Relaxed structures: Im-3m Li(110) on P6/mmm YGa2(10-11)

8 cells of Li(110) on 3 of YGa2(10-11), with [1-1-3] along [11-2-3]; the film is strained by +3.5% and −3.3% in the plane and +0.4% along its normal. The learned potential PET-MAD placed the film on the substrate, for up to three pairs of terminations. DFT then relaxed up to 6 Å on each side of the interface, with the rest of the substrate held and the rest of the film rigid, and the same atoms of each slab alone.

The interface (Ga30Li40Y15), relaxed in r2SCAN+rVV10:
85
Lattice="-2.0819 5.4681 0 -10.4095 -5.4681 0 0 0 38.4" pbc="T T F"
Ga -8.338 -2.125 7.562
Ga -4.174 -2.125 7.562
Ga -2.092 3.343 7.562
Y -10.42 -4.147 7.961
Y -8.338 1.321 7.961
Y -4.175 1.321 7.961
Ga -10.419 -0.989 8.212
Ga -6.255 -0.989 8.212
Ga -2.092 -0.989 8.212
Ga -10.414 0.596 10.146
Ga -6.25 0.596 10.146
Ga -2.086 0.596 10.146
Y -8.328 -1.661 10.648
Y -4.164 -1.661 10.648
Y -2.082 3.807 10.648
Ga -10.414 -4.027 11.073
Ga -8.332 1.441 11.073
Ga -4.168 1.442 11.073
Ga -10.409 -2.418 12.862
Ga -6.246 -2.418 12.862
Ga -4.164 3.05 12.862
Y -10.409 0.712 13.314
Y -6.246 0.712 13.314
Y -2.082 0.712 13.314
Ga -8.328 -1.626 13.766
Ga -4.164 -1.625 13.766
Ga -2.082 3.843 13.766
Ga -8.329 -0.05 15.575
Ga -4.162 -0.041 15.569
Ga -2.085 5.425 15.57
Y -4.172 3.095 16.027
Y -10.411 -2.372 16.059
Y -6.239 -2.368 16.058
Ga -6.246 0.847 16.442
Ga -10.409 0.855 16.44
Ga -2.088 0.849 16.472
Y -2.082 5.41 18.544
Ga -8.341 -3.326 18.598
Y -8.292 -0.087 18.556
Y -4.231 -0.064 18.567
Ga -6.246 2.191 18.571
Ga -2.081 2.148 18.663
Ga -4.162 3.468 19.031
Ga -6.254 -2.13 19.146
Ga -10.405 -2.046 19.166
Li -8.172 -2.334 21.071
Li -2.364 0.114 21.066
Li -2.367 3.362 21.087
Li -10.376 -0.203 21.189
Li -7.798 1.615 21.217
Li -5.213 2.439 21.168
Li -10.5 -3.675 21.273
Li -5.797 -0.706 21.383
Li -3.256 -1.256 23.638
Li -8.15 -0.514 23.573
Li -0.506 -0.004 23.601
Li -8.392 -3.975 23.703
Li -10.723 -1.984 23.683
Li -2.926 2.031 23.665
Li -5.843 -2.603 23.782
Li -5.565 0.87 23.765
Li -10.931 -3.659 26.153
Li -8.328 -2.292 26.153
Li -5.726 -0.925 26.153
Li -10.671 -0.241 26.153
Li -3.124 0.442 26.153
Li -8.068 1.126 26.153
Li -5.466 2.493 26.153
Li -2.863 3.86 26.153
Li -8.46 -3.998 28.577
Li -5.858 -2.63 28.577
Li -10.803 -1.947 28.577
Li -3.256 -1.263 28.577
Li -8.2 -0.58 28.577
Li -0.653 0.104 28.577
Li -5.598 0.787 28.577
Li -2.995 2.154 28.577
Li -10.941 -3.652 30.947
Li -8.339 -2.285 30.947
Li -5.737 -0.918 30.947
Li -10.681 -0.234 30.947
Li -3.134 0.449 30.947
Li -8.079 1.132 30.947
Li -5.476 2.499 30.947
Li -2.874 3.867 30.947

The strained slab of Im-3m Li(110) alone (Li40), relaxed in r2SCAN+rVV10:
40
Lattice="-2.0819 5.4681 0 -10.4095 -5.4681 0 0 0 23.04" pbc="T T F"
Li -11.02 -3.686 6.72
Li -5.81 -0.952 6.723
Li -10.752 -0.276 6.74
Li -3.218 0.426 6.736
Li -8.146 1.096 6.74
Li -5.553 2.468 6.732
Li -2.958 3.838 6.744
Li -8.405 -2.325 6.761
Li -8.444 -4.025 9.116
Li -5.851 -2.653 9.104
Li -10.786 -1.975 9.115
Li -3.237 -1.289 9.099
Li -8.18 -0.6 9.114
Li -0.639 0.081 9.104
Li -5.589 0.757 9.096
Li -2.98 2.124 9.111
Li -10.94 -3.681 11.526
Li -8.338 -2.314 11.526
Li -5.735 -0.947 11.526
Li -10.68 -0.263 11.526
Li -3.133 0.42 11.526
Li -8.078 1.104 11.526
Li -5.475 2.471 11.526
Li -2.873 3.838 11.526
Li -8.47 -4.019 13.951
Li -5.867 -2.652 13.951
Li -10.812 -1.969 13.951
Li -3.265 -1.285 13.951
Li -8.209 -0.602 13.951
Li -0.663 0.082 13.951
Li -5.607 0.765 13.951
Li -3.005 2.132 13.951
Li -10.951 -3.674 16.32
Li -8.348 -2.307 16.32
Li -5.746 -0.94 16.32
Li -10.69 -0.256 16.32
Li -3.144 0.427 16.32
Li -8.088 1.111 16.32
Li -5.486 2.478 16.32
Li -2.883 3.845 16.32
